Relaxed structures from a DFT study of gaseous SiH(NSi2H6); name: (disilylamido)hydridosilicon

They can include metastable forms and fragments. An ion may have rearranged or come apart. Learned potentials proposed many of the starting structures.

The neutral form of SiH(NSi2H6) (7 H, 1 N and 3 Si atoms, singlet), relaxed in ωB97X-D3(BJ):
11
pbc="F F F"
Si -1.454 1.585 0.365
H -1.928 1.517 -1.095
Si 0.726 -0.147 1.536
N -0.271 0.342 0.193
Si -0.079 -0.433 -1.362
H 0.346 0.672 2.709
H 2.159 0.06 1.214
H 0.518 -1.586 1.831
H -1.332 -1.108 -1.77
H 0.319 0.551 -2.393
H 0.996 -1.453 -1.229

The cation of SiH(NSi2H6) (7 H, 1 N and 3 Si atoms, charge +1, doublet), relaxed in ωB97X-D3(BJ):
11
pbc="F F F"
Si -1.61 1.225 0.402
H -2.574 1.416 -0.726
Si 0.888 0.004 1.494
N -0.31 0.27 0.164
Si -0.005 -0.558 -1.417
H 0.364 0.796 2.626
H 2.179 0.502 0.992
H 0.895 -1.445 1.759
H -1.128 -0.151 -2.285
H 1.298 -0.059 -1.888
H 0.002 -2 -1.121

The anion of SiH(NSi2H6) (7 H, 1 N and 3 Si atoms, charge -1, doublet), relaxed in ωB97X-D3(BJ):
11
pbc="F F F"
Si -1.055 1.752 0.868
H -1.679 2.005 -0.527
Si 1.006 -0.444 1.303
N -0.182 0.215 0.291
Si -0.508 -0.235 -1.312
H 0.565 -0.482 2.727
H 2.307 0.295 1.297
H 1.339 -1.848 0.908
H -1.95 -0.509 -1.569
H -0.064 0.757 -2.334
H 0.22 -1.506 -1.651
